Relaxed structures from a DFT study of Ir on Si's site in Si (Fd-3m)

They can include metastable forms, forms that only their symmetry keeps from distorting, and reference structures, such as a clean host or a free molecule. Many lattices were held, and may come from another functional. Learned potentials proposed many of the starting structures, and made any amorphous part.

A supercell with the defect (1 Ir and 215 Si atoms, charge +1), relaxed in r2SCAN:
216
Lattice="16.3327 0 0 0 0 16.3327 0 -16.3327 0" pbc="T T T"
Si 0.68 -15.653 0.684
Si 6.123 -15.651 0.679
Si 11.568 -15.653 0.682
Si 3.403 -12.93 0.681
Si 8.846 -12.93 0.681
Si 14.29 -12.93 0.682
Si 0.682 -10.21 0.679
Si 6.125 -10.208 0.681
Si 11.569 -10.207 0.681
Si 3.403 -7.486 0.681
Si 8.847 -7.486 0.681
Si 14.292 -7.482 0.677
Si 0.679 -4.765 0.681
Si 6.126 -4.763 0.681
Si 11.569 -4.764 0.679
Si 3.403 -2.042 0.682
Si 8.851 -2.041 0.677
Si 14.291 -2.042 0.683
Si 4.764 -14.291 2.042
Si 10.208 -14.291 2.042
Si 15.653 -14.29 2.042
Si 2.042 -11.569 2.042
Si 7.486 -11.569 2.041
Si 12.93 -11.568 2.042
Si 4.764 -8.847 2.041
Si 10.208 -8.847 2.041
Si 15.649 -8.846 2.04
Si 2.041 -6.125 2.042
Si 7.486 -6.125 2.041
Si 12.93 -6.125 2.039
Si 4.765 -3.402 2.042
Si 10.208 -3.402 2.039
Si 15.652 -3.403 2.041
Si 2.043 -0.68 2.042
Si 7.487 -0.684 2.04
Si 12.929 -0.68 2.041
Si 3.403 -15.653 3.403
Si 8.848 -15.651 3.405
Si 14.291 -15.652 3.4
Si 0.68 -12.93 3.403
Si 6.125 -12.93 3.402
Si 11.569 -12.93 3.403
Si 3.403 -10.208 3.402
Si 8.847 -10.208 3.403
Si 14.292 -10.211 3.405
Si 0.682 -7.485 3.405
Si 6.125 -7.486 3.402
Si 11.569 -7.486 3.402
Si 3.403 -4.764 3.403
Si 8.846 -4.763 3.402
Si 14.29 -4.765 3.401
Si 0.68 -2.042 3.4
Si 6.122 -2.041 3.405
Si 11.568 -2.042 3.401
Si 2.045 -14.288 4.76
Si 7.486 -14.291 4.764
Si 12.933 -14.292 4.763
Si 4.765 -11.568 4.763
Si 10.208 -11.569 4.764
Si 15.655 -11.573 4.767
Si 2.042 -8.847 4.764
Si 7.486 -8.847 4.763
Si 12.93 -8.848 4.762
Si 4.763 -6.125 4.764
Si 10.208 -6.125 4.762
Si 15.647 -6.121 4.767
Si 2.04 -3.4 4.763
Si 7.485 -3.402 4.762
Si 12.926 -3.406 4.759
Si 4.76 -0.678 4.768
Si 10.212 -0.685 4.767
Si 15.653 -0.68 4.758
Si 0.68 -15.652 6.117
Si 6.124 -15.653 6.125
Si 11.572 -15.646 6.129
Si 3.403 -12.93 6.125
Si 8.846 -12.93 6.124
Si 14.286 -12.935 6.129
Si 0.68 -10.208 6.125
Si 6.125 -10.208 6.124
Si 11.569 -10.209 6.124
Si 3.403 -7.486 6.124
Si 8.846 -7.486 6.124
Si 14.29 -7.487 6.125
Si 0.687 -4.761 6.129
Si 6.124 -4.764 6.124
Si 11.568 -4.765 6.125
Si 3.398 -2.046 6.13
Si 8.845 -2.042 6.125
Si 14.29 -2.042 6.114
Si 4.767 -14.288 7.483
Si 10.207 -14.293 7.488
Si 15.669 -14.295 7.49
Si 2.045 -11.566 7.483
Si 7.486 -11.569 7.486
Si 12.933 -11.568 7.487
Si 4.764 -8.847 7.486
Si 10.208 -8.847 7.486
Si 15.652 -8.847 7.484
Si 2.04 -6.126 7.488
Si 7.486 -6.125 7.486
Si 12.926 -6.129 7.483
Si 4.764 -3.4 7.487
Si 10.203 -3.407 7.482
Si 15.63 -3.401 7.488
Si 2.037 -0.663 7.49
Si 7.486 -0.68 7.484
Si 12.932 -0.702 7.488
Si 3.411 -15.652 8.847
Si 8.844 -15.653 8.847
Si 0.68 -12.922 8.847
Si 6.125 -12.93 8.847
Si 11.572 -12.934 8.84
Si 3.403 -10.208 8.847
Si 8.848 -10.21 8.845
Si 14.291 -10.205 8.847
Si 0.68 -7.489 8.847
Si 6.123 -7.484 8.845
Si 11.568 -7.487 8.848
Si 3.399 -4.761 8.84
Si 8.846 -4.765 8.848
Si 14.289 -4.774 8.847
Si 6.127 -2.042 8.847
Si 11.558 -2.044 8.847
Si 14.3 -15.667 8.862
Si 0.665 -2.033 8.862
Si 2.037 -14.296 10.191
Si 7.486 -14.29 10.208
Si 12.932 -14.294 10.23
Si 4.76 -11.573 10.206
Si 10.212 -11.572 10.213
Si 15.653 -11.563 10.207
Si 2.043 -8.847 10.208
Si 7.487 -8.846 10.211
Si 12.929 -8.846 10.208
Si 4.76 -6.121 10.213
Si 10.214 -6.118 10.206
Si 15.652 -6.13 10.208
Si 2.039 -3.401 10.23
Si 7.486 -3.403 10.208
Si 12.938 -3.395 10.188
Si 4.769 -0.68 10.207
Si 10.203 -0.68 10.208
Ir 15.662 -0.671 10.197
Si 14.319 -2.013 11.541
Si 0.665 -15.668 11.56
Si 6.127 -15.652 11.569
Si 11.558 -15.652 11.571
Si 3.398 -12.935 11.573
Si 8.845 -12.93 11.57
Si 14.29 -12.919 11.57
Si 0.68 -10.206 11.569
Si 6.122 -10.211 11.568
Si 11.568 -10.206 11.57
Si 3.402 -7.488 11.57
Si 8.851 -7.482 11.569
Si 14.291 -7.488 11.57
Si 0.681 -4.774 11.571
Si 6.126 -4.764 11.57
Si 11.577 -4.756 11.573
Si 3.414 -2.042 11.57
Si 8.845 -2.042 11.57
Si 4.764 -14.293 12.927
Si 10.203 -14.288 12.934
Si 15.63 -14.294 12.929
Si 2.04 -11.569 12.927
Si 7.485 -11.568 12.93
Si 12.926 -11.564 12.934
Si 4.765 -8.848 12.93
Si 10.208 -8.845 12.93
Si 15.652 -8.847 12.931
Si 2.045 -6.129 12.934
Si 7.488 -6.125 12.93
Si 12.933 -6.123 12.927
Si 4.768 -3.406 12.934
Si 10.209 -3.4 12.927
Si 15.672 -3.395 12.922
Si 2.039 -0.702 12.928
Si 7.486 -0.68 12.931
Si 12.938 -0.661 12.922
Si 8.846 -15.653 14.292
Si 14.289 -15.652 14.302
Si 3.399 -15.646 14.288
Si 0.687 -12.934 14.288
Si 6.124 -12.93 14.291
Si 11.568 -12.93 14.292
Si 3.403 -10.209 14.291
Si 8.846 -10.207 14.291
Si 14.29 -10.206 14.292
Si 0.679 -7.487 14.292
Si 6.126 -7.486 14.291
Si 11.569 -7.484 14.291
Si 3.403 -4.765 14.292
Si 8.848 -4.764 14.291
Si 14.287 -4.756 14.283
Si 0.681 -2.044 14.302
Si 6.126 -2.042 14.292
Si 11.577 -2.046 14.284
Si 15.647 -11.572 15.648
Si 15.654 -6.118 15.646
Si 4.76 -0.685 15.648
Si 10.214 -0.679 15.646
Si 2.04 -14.293 15.653
Si 7.486 -14.291 15.652
Si 12.926 -14.288 15.657
Si 4.763 -11.569 15.652
Si 10.208 -11.567 15.652
Si 2.041 -8.847 15.652
Si 7.486 -8.847 15.652
Si 12.93 -8.845 15.652
Si 4.765 -6.125 15.652
Si 10.208 -6.124 15.652
Si 2.045 -3.407 15.657
Si 7.488 -3.402 15.652
Si 12.933 -3.4 15.651
Si 15.652 -0.68 15.657
